Relaxed structures from a DFT study of Ni on Cu's site at the intrinsic stacking fault on (111) in Cu (Fm-3m)

They can include metastable forms and reference structures, such as a clean host or a free molecule. Learned potentials proposed many of the starting structures, and made any amorphous part.

A guest at one site (Cu131Ni), relaxed in r2SCAN:
132
Lattice="7.5852 -4.3793 0 0 8.7586 0 0 0 22.7193" pbc="T T T"
Cu 5.057 -2.92 2.061
Cu 1.264 -0.73 2.061
Cu 3.792 -0.73 2.06
Cu 6.321 -0.73 2.061
Cu 0 1.46 2.061
Cu 2.529 1.46 2.061
Cu 5.057 1.459 2.061
Cu 1.264 3.649 2.06
Cu 3.792 3.65 2.061
Cu 6.321 3.65 2.06
Cu 0 5.839 2.061
Cu 2.529 5.839 2.061
Cu 6.321 -3.65 4.126
Cu 2.529 -1.459 4.126
Cu 5.057 -1.46 4.125
Cu 1.264 0.73 4.125
Cu 3.793 0.729 4.126
Cu 6.321 0.73 4.126
Cu 0 2.92 4.126
Cu 2.528 2.92 4.126
Cu 5.056 2.919 4.125
Cu 1.264 5.11 4.125
Cu 3.793 5.109 4.126
Cu 0 7.299 4.126
Cu 3.793 -2.189 6.19
Cu 6.323 -2.191 6.191
Cu 0 0 6.19
Cu 2.529 0 6.19
Cu 5.057 -0.001 6.19
Cu 1.264 2.19 6.19
Cu 3.79 2.188 6.191
Cu 6.32 2.19 6.19
Cu 0 4.38 6.19
Cu 2.528 4.38 6.19
Cu 5.057 4.379 6.19
Cu 1.264 6.571 6.191
Cu 5.058 -2.92 8.253
Cu 1.264 -0.723 8.259
Cu 3.793 -0.73 8.253
Cu 6.322 -0.731 8.253
Cu 0.006 1.456 8.259
Cu 2.522 1.456 8.259
Cu 5.055 1.459 8.253
Cu 1.264 3.649 8.253
Cu 3.791 3.648 8.253
Cu 6.321 3.649 8.253
Cu 0 5.841 8.253
Cu 2.528 5.841 8.253
Cu 6.333 -3.648 10.318
Cu 2.521 -1.45 10.318
Cu 5.054 -1.458 10.318
Ni 1.264 0.73 10.314
Cu 3.781 0.731 10.318
Cu 6.321 0.73 10.318
Cu 0.005 2.909 10.318
Cu 2.524 2.909 10.318
Cu 5.06 2.921 10.318
Cu 1.264 5.106 10.318
Cu 3.793 5.109 10.318
Cu 0.007 7.308 10.318
Cu 5.059 -2.92 12.39
Cu 1.264 -0.721 12.382
Cu 3.793 -0.73 12.389
Cu 6.323 -0.731 12.39
Cu 0.007 1.456 12.382
Cu 2.521 1.456 12.382
Cu 5.055 1.459 12.39
Cu 3.791 3.648 12.39
Cu 6.32 3.649 12.389
Cu 1.264 3.65 12.389
Cu 0 5.841 12.39
Cu 2.528 5.841 12.39
Cu 6.322 -3.648 14.456
Cu 5.055 -1.459 14.456
Cu 7.584 -1.461 14.456
Cu 1.264 0.73 14.454
Cu 3.792 0.731 14.456
Cu 6.321 0.73 14.456
Cu 2.529 2.918 14.456
Cu 5.058 2.92 14.456
Cu 1.264 5.107 14.456
Cu 3.793 5.109 14.456
Cu 0.002 7.299 14.456
Cu 2.527 7.299 14.456
Cu 3.793 -2.19 16.52
Cu 6.321 -2.189 16.521
Cu 0 0 16.52
Cu 2.528 0 16.52
Cu 5.057 0 16.52
Cu 1.264 2.189 16.52
Cu 3.793 2.19 16.521
Cu 6.321 2.19 16.52
Cu 0 4.38 16.52
Cu 2.528 4.38 16.52
Cu 5.057 4.379 16.52
Cu 1.264 6.568 16.521
Cu 5.057 -2.92 18.585
Cu 1.264 -0.73 18.585
Cu 3.792 -0.73 18.584
Cu 6.321 -0.73 18.585
Cu 0 1.46 18.585
Cu 2.529 1.46 18.585
Cu 5.057 1.459 18.585
Cu 1.264 3.649 18.584
Cu 3.792 3.65 18.585
Cu 6.321 3.65 18.584
Cu -0.001 5.839 18.585
Cu 2.529 5.839 18.585
Cu 5.057 -1.46 20.649
Cu 1.264 0.73 20.65
Cu 5.057 2.919 20.649
Cu 1.264 5.109 20.649
Cu 6.321 -3.65 20.65
Cu 2.528 -1.459 20.65
Cu 3.792 0.73 20.65
Cu 6.321 0.73 20.651
Cu 0 2.919 20.65
Cu 2.528 2.919 20.65
Cu 3.793 5.109 20.651
Cu 0 7.299 20.65
Cu 3.793 -2.189 22.715
Cu 6.321 -2.19 22.715
Cu 0 0 22.715
Cu 2.528 0 22.715
Cu 5.057 0 22.715
Cu 1.264 2.19 22.715
Cu 3.793 2.19 22.715
Cu 6.321 2.19 22.715
Cu 0 4.38 22.715
Cu 2.528 4.38 22.715
Cu 5.057 4.379 22.715
Cu 1.264 6.569 22.715

A guest at one site (Cu131Ni), relaxed in r2SCAN:
132
Lattice="7.5852 -4.3793 0 0 8.7586 0 0 0 22.7193" pbc="T T T"
Cu 5.057 -2.92 2.062
Cu 1.264 -0.729 2.062
Cu 3.793 -0.729 2.062
Cu 6.322 -0.73 2.061
Cu 0 1.459 2.062
Cu 2.528 1.46 2.062
Cu 5.057 1.459 2.062
Cu 1.265 3.649 2.062
Cu 3.792 3.649 2.062
Cu 6.32 3.649 2.061
Cu 0 5.839 2.062
Cu 2.528 5.84 2.061
Cu 6.321 -3.65 4.125
Cu 2.528 -1.457 4.128
Cu 5.057 -1.46 4.125
Cu 1.264 0.73 4.128
Cu 3.793 0.73 4.128
Cu 6.321 0.729 4.125
Cu 0.002 2.918 4.128
Cu 2.528 2.92 4.128
Cu 5.054 2.918 4.128
Cu 1.265 5.11 4.125
Cu 3.792 5.11 4.125
Cu -0.001 7.299 4.125
Cu 3.793 -2.187 6.189
Cu 6.323 -2.191 6.189
Cu 2.528 0.007 6.198
Cu 5.058 -0.001 6.189
Cu 1.27 2.186 6.198
Cu 3.787 2.186 6.198
Cu 6.319 2.188 6.189
Cu 0.002 4.378 6.189
Cu 2.528 4.381 6.189
Cu 5.054 4.378 6.189
Cu 7.583 4.378 6.189
Cu 1.264 6.571 6.189
Ni 2.528 1.46 8.248
Cu 5.057 -2.92 8.251
Cu 1.27 -0.719 8.251
Cu 3.787 -0.719 8.251
Cu 6.321 -0.73 8.251
Cu 0.012 1.46 8.251
Cu 5.045 1.46 8.251
Cu 1.27 3.639 8.251
Cu 3.787 3.639 8.251
Cu 6.321 3.65 8.251
Cu 0 5.839 8.251
Cu 2.528 5.839 8.251
Cu 6.323 -3.648 10.316
Cu 5.054 -1.459 10.316
Cu 7.583 -1.459 10.317
Cu 1.271 0.734 10.307
Cu 3.785 0.734 10.307
Cu 6.319 0.731 10.316
Cu 2.528 2.911 10.307
Cu 5.059 2.921 10.317
Cu 1.264 5.107 10.316
Cu 3.793 5.107 10.316
Cu 0.002 7.3 10.316
Cu 2.528 7.296 10.317
Cu 5.057 -2.92 12.389
Cu 1.263 -0.728 12.389
Cu 3.793 -0.728 12.389
Cu 6.322 -0.73 12.388
Cu 0.001 1.458 12.389
Cu 2.528 1.46 12.386
Cu 5.056 1.458 12.389
Cu 1.266 3.649 12.389
Cu 3.791 3.649 12.389
Cu 6.32 3.649 12.388
Cu 0 5.839 12.389
Cu 2.528 5.84 12.388
Cu 6.321 -3.65 14.457
Cu 2.528 -1.46 14.456
Cu 5.057 -1.46 14.457
Cu 1.265 0.73 14.456
Cu 3.792 0.73 14.456
Cu 6.321 0.729 14.457
Cu 0 2.92 14.456
Cu 2.528 2.919 14.456
Cu 5.057 2.92 14.456
Cu 1.264 5.11 14.457
Cu 3.792 5.11 14.457
Cu -0.001 7.299 14.457
Cu 3.793 -2.189 16.521
Cu 6.321 -2.19 16.521
Cu 0 0 16.52
Cu 2.528 0 16.521
Cu 5.056 0 16.52
Cu 1.264 2.19 16.521
Cu 3.793 2.19 16.521
Cu 6.321 2.189 16.521
Cu 0 4.379 16.521
Cu 2.528 4.379 16.52
Cu 5.056 4.379 16.521
Cu 1.264 6.569 16.521
Cu 5.057 -2.92 18.587
Cu 1.264 -0.73 18.586
Cu 3.793 -0.73 18.586
Cu 6.321 -0.73 18.585
Cu 0 1.46 18.586
Cu 2.528 1.46 18.585
Cu 5.056 1.46 18.586
Cu 1.264 3.649 18.586
Cu 3.792 3.649 18.586
Cu 6.321 3.649 18.585
Cu 0 5.839 18.587
Cu 2.528 5.839 18.585
Cu 6.321 -3.65 20.651
Cu 2.528 -1.46 20.651
Cu 5.057 -1.459 20.651
Cu 1.264 0.73 20.651
Cu 3.792 0.73 20.651
Cu 6.321 0.729 20.651
Cu 0 2.92 20.651
Cu 2.528 2.919 20.651
Cu 5.057 2.92 20.651
Cu 1.265 5.109 20.651
Cu 3.792 5.109 20.651
Cu 0 7.299 20.651
Cu 3.793 -2.189 22.716
Cu 6.321 -2.19 22.716
Cu 0 0 22.716
Cu 2.528 0 22.716
Cu 5.057 0 22.716
Cu 1.264 2.19 22.716
Cu 3.793 2.19 22.716
Cu 6.321 2.189 22.716
Cu 0 4.379 22.716
Cu 2.528 4.379 22.716
Cu 5.056 4.379 22.716
Cu 1.264 6.569 22.716

A guest at one site (Cu131Ni), relaxed in r2SCAN:
132
Lattice="7.5852 -4.3793 0 0 8.7586 0 0 0 22.7193" pbc="T T T"
Cu 6.321 -2.19 -0.002
Cu 0 0 -0.002
Cu 2.528 0 -0.002
Cu 1.264 2.19 -0.002
Cu 6.321 2.19 -0.002
Cu 5.057 4.379 -0.002
Cu 1.264 6.569 -0.002
Cu 5.059 -2.921 2.064
Cu 1.264 -0.73 2.064
Cu 3.793 -0.73 2.061
Cu 6.321 -0.729 2.061
Cu 0 1.46 2.064
Cu 2.526 1.458 2.064
Cu 5.056 1.46 2.061
Cu 3.792 3.649 2.061
Cu 6.321 3.649 2.064
Cu 1.264 3.65 2.061
Cu 0 5.842 2.064
Cu 2.529 5.839 2.061
Cu 6.327 -3.653 4.134
Cu 2.53 -1.461 4.124
Cu 5.059 -1.461 4.125
Cu 1.258 0.726 4.134
Cu 3.791 0.728 4.125
Cu 6.321 0.732 4.125
Cu 0 2.921 4.124
Cu 2.526 2.919 4.125
Cu 5.055 2.919 4.124
Cu 1.265 5.112 4.125
Cu 3.794 5.108 4.125
Cu 0 7.306 4.134
Cu 3.793 -2.19 6.187
Cu 6.327 -2.2 6.187
Ni 0 0 6.187
Cu 2.517 0 6.187
Cu 5.057 0 6.187
Cu 1.258 2.18 6.187
Cu 3.793 2.19 6.187
Cu 6.327 2.2 6.187
Cu 0 4.379 6.187
Cu 2.528 4.379 6.187
Cu 5.068 4.379 6.187
Cu 1.258 6.579 6.187
Cu 5.055 -2.919 8.249
Cu 1.258 -0.726 8.239
Cu 3.791 -0.728 8.248
Cu 6.321 -0.732 8.248
Cu 0 1.452 8.239
Cu 2.53 1.461 8.249
Cu 5.059 1.461 8.248
Cu 1.265 3.647 8.248
Cu 3.795 3.651 8.248
Cu 6.327 3.653 8.239
Cu 0 5.837 8.249
Cu 2.526 5.84 8.248
Cu 6.321 -3.649 10.313
Cu 2.526 -1.458 10.313
Cu 5.056 -1.46 10.316
Cu 1.264 0.73 10.313
Cu 3.793 0.731 10.316
Cu 6.321 0.729 10.316
Cu 0 2.917 10.313
Cu 2.529 2.919 10.316
Cu 5.059 2.921 10.313
Cu 1.264 5.109 10.316
Cu 3.792 5.11 10.316
Cu 0 7.299 10.313
Cu 5.057 -2.92 12.39
Cu 1.264 -0.729 12.388
Cu 3.793 -0.731 12.389
Cu 6.322 -0.729 12.389
Cu 0 1.459 12.388
Cu 2.528 1.46 12.39
Cu 5.056 1.46 12.389
Cu 1.264 3.65 12.389
Cu 3.792 3.649 12.389
Cu 6.322 3.65 12.388
Cu 0 5.839 12.39
Cu 2.529 5.839 12.389
Cu 6.321 -3.649 14.458
Cu 2.528 -1.459 14.457
Cu 5.057 -1.46 14.458
Cu 1.264 0.73 14.458
Cu 3.793 0.729 14.458
Cu 6.32 0.73 14.458
Cu 0 2.919 14.457
Cu 2.528 2.92 14.458
Cu 5.057 2.92 14.457
Cu 1.265 5.11 14.458
Cu 3.793 5.109 14.458
Cu 0 7.299 14.458
Cu 3.792 -2.19 16.521
Cu 6.321 -2.19 16.522
Cu 0 0 16.522
Cu 2.528 0 16.522
Cu 5.057 0 16.523
Cu 1.264 2.189 16.522
Cu 3.793 2.19 16.521
Cu 6.321 2.19 16.522
Cu 0 4.379 16.521
Cu 2.528 4.379 16.523
Cu 5.057 4.379 16.522
Cu 1.264 6.569 16.522
Cu 5.057 -2.919 18.587
Cu 1.264 -0.73 18.587
Cu 3.793 -0.73 18.587
Cu 6.321 -0.73 18.587
Cu 0 1.46 18.587
Cu 2.529 1.46 18.587
Cu 5.056 1.46 18.587
Cu 1.264 3.65 18.587
Cu 3.793 3.649 18.587
Cu 6.321 3.65 18.587
Cu 0 5.839 18.587
Cu 2.529 5.839 18.587
Cu 6.321 -3.649 20.652
Cu 2.528 -1.46 20.652
Cu 5.057 -1.46 20.652
Cu 1.264 0.73 20.652
Cu 3.792 0.729 20.652
Cu 6.321 0.73 20.652
Cu 0 2.92 20.652
Cu 2.528 2.92 20.652
Cu 5.057 2.92 20.652
Cu 1.265 5.11 20.652
Cu 3.793 5.109 20.652
Cu 0 7.299 20.652
Cu 3.793 -2.19 22.716
Cu 5.057 0 22.717
Cu 3.792 2.189 22.716
Cu 0 4.38 22.716
Cu 2.528 4.379 22.717

A guest at one site (Cu131Ni), relaxed in r2SCAN:
132
Lattice="7.5852 -4.3793 0 0 8.7586 0 0 0 22.7193" pbc="T T T"
Cu 2.528 0.007 0.007
Cu 1.27 2.186 0.007
Cu 3.786 2.186 0.007
Cu 5.057 -2.92 2.059
Cu 1.27 -0.72 2.059
Cu 3.787 -0.72 2.059
Cu 6.321 -0.73 2.059
Cu 0.012 1.46 2.059
Ni 2.528 1.46 2.06
Cu 5.045 1.46 2.059
Cu 1.27 3.639 2.059
Cu 3.787 3.639 2.059
Cu 6.321 3.649 2.059
Cu 0 5.839 2.059
Cu 2.528 5.839 2.059
Cu 6.323 -3.648 4.121
Cu 5.054 -1.459 4.121
Cu 7.584 -1.459 4.122
Cu 1.27 0.733 4.112
Cu 3.786 0.733 4.112
Cu 6.319 0.731 4.121
Cu 2.528 2.912 4.112
Cu 5.058 2.92 4.122
Cu 1.264 5.107 4.121
Cu 3.793 5.107 4.121
Cu 0.002 7.3 4.121
Cu 2.528 7.297 4.122
Cu 3.792 -2.19 6.185
Cu 6.321 -2.189 6.185
Cu 0.002 0.001 6.182
Cu 2.528 0 6.182
Cu 5.054 0.001 6.182
Cu 1.264 2.19 6.182
Cu 3.792 2.19 6.182
Cu 6.321 2.19 6.185
Cu -0.001 4.379 6.185
Cu 2.528 4.377 6.182
Cu 5.057 4.379 6.185
Cu 1.265 6.568 6.185
Cu 5.057 -2.92 8.248
Cu 1.265 -0.73 8.248
Cu 3.792 -0.73 8.248
Cu 6.32 -0.729 8.249
Cu 0 1.46 8.248
Cu 2.528 1.46 8.248
Cu 5.056 1.46 8.248
Cu 1.264 3.649 8.248
Cu 3.793 3.649 8.248
Cu 6.322 3.65 8.249
Cu 0 5.839 8.248
Cu 2.528 5.838 8.249
Cu 6.321 -3.649 10.317
Cu 2.528 -1.46 10.316
Cu 5.056 -1.46 10.317
Cu 1.264 0.73 10.317
Cu 3.793 0.73 10.317
Cu 6.321 0.73 10.317
Cu 0 2.92 10.316
Cu 2.528 2.92 10.317
Cu 5.057 2.92 10.316
Cu 1.264 5.109 10.317
Cu 3.793 5.109 10.317
Cu 0 7.299 10.317
Cu 5.057 -2.92 12.392
Cu 1.264 -0.73 12.392
Cu 3.792 -0.73 12.392
Cu 6.321 -0.73 12.39
Cu 0 1.46 12.392
Cu 2.528 1.46 12.391
Cu 5.056 1.46 12.392
Cu 1.264 3.649 12.392
Cu 3.792 3.649 12.392
Cu 6.321 3.65 12.39
Cu 0 5.839 12.392
Cu 2.528 5.839 12.39
Cu 6.321 -3.65 14.459
Cu 2.528 -1.46 14.46
Cu 5.057 -1.46 14.459
Cu 1.264 0.73 14.46
Cu 3.792 0.73 14.46
Cu 6.321 0.729 14.459
Cu 0 2.92 14.46
Cu 2.528 2.919 14.46
Cu 5.057 2.92 14.46
Cu 1.265 5.109 14.459
Cu 3.792 5.109 14.459
Cu 0 7.299 14.459
Cu 3.793 -2.189 16.524
Cu 6.321 -2.19 16.524
Cu 0 0 16.524
Cu 2.528 0 16.524
Cu 5.057 0 16.524
Cu 1.264 2.19 16.524
Cu 3.793 2.19 16.524
Cu 6.321 2.189 16.524
Cu 0.001 4.379 16.524
Cu 2.528 4.379 16.524
Cu 5.056 4.379 16.524
Cu 1.264 6.569 16.524
Cu 5.057 -2.92 18.589
Cu 1.264 -0.729 18.589
Cu 3.793 -0.729 18.589
Cu 6.322 -0.73 18.588
Cu 0 1.459 18.589
Cu 2.528 1.46 18.589
Cu 5.057 1.459 18.589
Cu 1.265 3.649 18.589
Cu 3.792 3.649 18.589
Cu 6.32 3.649 18.588
Cu 0 5.839 18.589
Cu 2.528 5.84 18.588
Cu 2.528 -1.457 20.655
Cu 5.058 -1.46 20.652
Cu 1.264 0.73 20.655
Cu 3.792 0.73 20.655
Cu 6.321 0.729 20.652
Cu 0.002 2.918 20.655
Cu 2.528 2.919 20.655
Cu 5.054 2.918 20.655
Cu 7.584 2.919 20.652
Cu 1.265 5.11 20.652
Cu 3.792 5.11 20.652
Cu 6.321 5.109 20.652
Cu 3.793 -2.187 22.716
Cu 6.323 -2.191 22.716
Cu 5.058 -0.001 22.716
Cu 6.319 2.188 22.716
Cu 0.002 4.378 22.716
Cu 2.528 4.381 22.716
Cu 5.054 4.378 22.716
Cu 7.583 4.378 22.716
Cu 1.264 6.571 22.716

A guest at one site (Cu131Ni), relaxed in r2SCAN:
132
Lattice="7.5852 -4.3793 0 0 8.7586 0 0 0 22.7193" pbc="T T T"
Cu 1.258 -0.726 2.048
Cu 0 1.453 2.048
Cu 6.327 3.653 2.048
Cu 5.055 -2.919 2.058
Cu 3.791 -0.728 2.057
Cu 6.321 -0.732 2.057
Cu 2.53 1.461 2.058
Cu 5.059 1.461 2.057
Cu 1.265 3.647 2.057
Cu 3.795 3.651 2.057
Cu 0 5.837 2.058
Cu 2.526 5.84 2.057
Cu 6.321 -3.649 4.118
Cu 2.526 -1.458 4.118
Cu 5.056 -1.46 4.121
Cu 1.264 0.73 4.118
Cu 3.793 0.731 4.121
Cu 6.321 0.729 4.121
Cu 0 2.917 4.118
Cu 2.529 2.92 4.121
Cu 5.059 2.921 4.118
Cu 1.264 5.109 4.121
Cu 3.792 5.11 4.121
Cu 0 7.299 4.118
Cu 3.792 -2.189 6.186
Cu 6.321 -2.19 6.184
Cu 0 0 6.184
Cu 2.528 0 6.184
Cu 5.057 0 6.185
Cu 1.264 2.189 6.184
Cu 3.793 2.19 6.186
Cu 6.321 2.19 6.184
Cu 0 4.378 6.186
Cu 2.528 4.379 6.185
Cu 5.057 4.38 6.184
Cu 1.264 6.569 6.184
Cu 5.057 -2.92 8.249
Cu 1.264 -0.73 8.249
Cu 3.792 -0.729 8.249
Cu 6.321 -0.73 8.249
Cu 0 1.46 8.249
Cu 2.528 1.46 8.249
Cu 5.057 1.46 8.249
Cu 1.265 3.649 8.249
Cu 3.793 3.65 8.249
Cu 6.321 3.649 8.249
Cu 0 5.839 8.249
Cu 2.528 5.839 8.249
Cu 6.321 -3.65 10.317
Cu 2.528 -1.46 10.317
Cu 5.056 -1.46 10.318
Cu 1.264 0.73 10.317
Cu 3.793 0.73 10.318
Cu 6.321 0.73 10.318
Cu 0 2.92 10.317
Cu 2.529 2.919 10.318
Cu 5.057 2.919 10.317
Cu 1.264 5.109 10.318
Cu 3.793 5.11 10.318
Cu 0 7.299 10.317
Cu 5.057 -2.919 12.392
Cu 1.264 -0.73 12.392
Cu 3.793 -0.73 12.392
Cu 6.321 -0.73 12.392
Cu 0 1.46 12.392
Cu 2.528 1.46 12.392
Cu 5.056 1.46 12.392
Cu 1.264 3.65 12.392
Cu 3.793 3.649 12.392
Cu 6.321 3.649 12.392
Cu 0 5.839 12.392
Cu 2.529 5.839 12.392
Cu 6.321 -3.649 14.461
Cu 2.528 -1.46 14.461
Cu 5.057 -1.46 14.46
Cu 1.264 0.73 14.461
Cu 3.792 0.729 14.46
Cu 6.321 0.73 14.46
Cu 0 2.919 14.461
Cu 2.528 2.92 14.46
Cu 5.057 2.92 14.461
Cu 1.265 5.11 14.46
Cu 3.793 5.109 14.46
Cu 0 7.299 14.461
Cu 3.793 -2.19 16.524
Cu 6.321 -2.19 16.525
Cu 0 0 16.525
Cu 2.528 0 16.525
Cu 5.057 0 16.525
Cu 1.264 2.19 16.525
Cu 3.792 2.189 16.524
Cu 6.321 2.19 16.525
Cu 0 4.38 16.524
Cu 2.528 4.379 16.525
Cu 5.057 4.379 16.525
Cu 1.264 6.569 16.525
Cu 5.059 -2.921 18.591
Cu 1.264 -0.73 18.591
Cu 3.793 -0.731 18.588
Cu 6.321 -0.729 18.588
Cu 0 1.46 18.591
Cu 2.526 1.458 18.591
Cu 5.056 1.46 18.588
Cu 3.792 3.649 18.588
Cu 6.321 3.649 18.591
Cu 1.264 3.65 18.588
Cu 0 5.842 18.591
Cu 2.529 5.839 18.588
Cu 6.327 -3.653 20.662
Cu 2.53 -1.461 20.652
Cu 5.059 -1.461 20.652
Cu 1.258 0.726 20.662
Cu 3.791 0.728 20.652
Cu 6.321 0.732 20.652
Cu 0 2.921 20.652
Cu 2.526 2.919 20.652
Cu 5.055 2.919 20.652
Cu 1.265 5.112 20.652
Cu 3.795 5.108 20.652
Cu 0 7.306 20.662
Cu 3.793 -2.19 22.714
Cu 6.327 -2.2 22.714
Ni 0 0 22.714
Cu 2.517 0 22.714
Cu 5.057 0 22.714
Cu 1.258 2.18 22.714
Cu 3.793 2.19 22.714
Cu 6.327 2.2 22.714
Cu 0 4.379 22.714
Cu 2.528 4.379 22.714
Cu 5.068 4.379 22.714
Cu 1.258 6.579 22.714
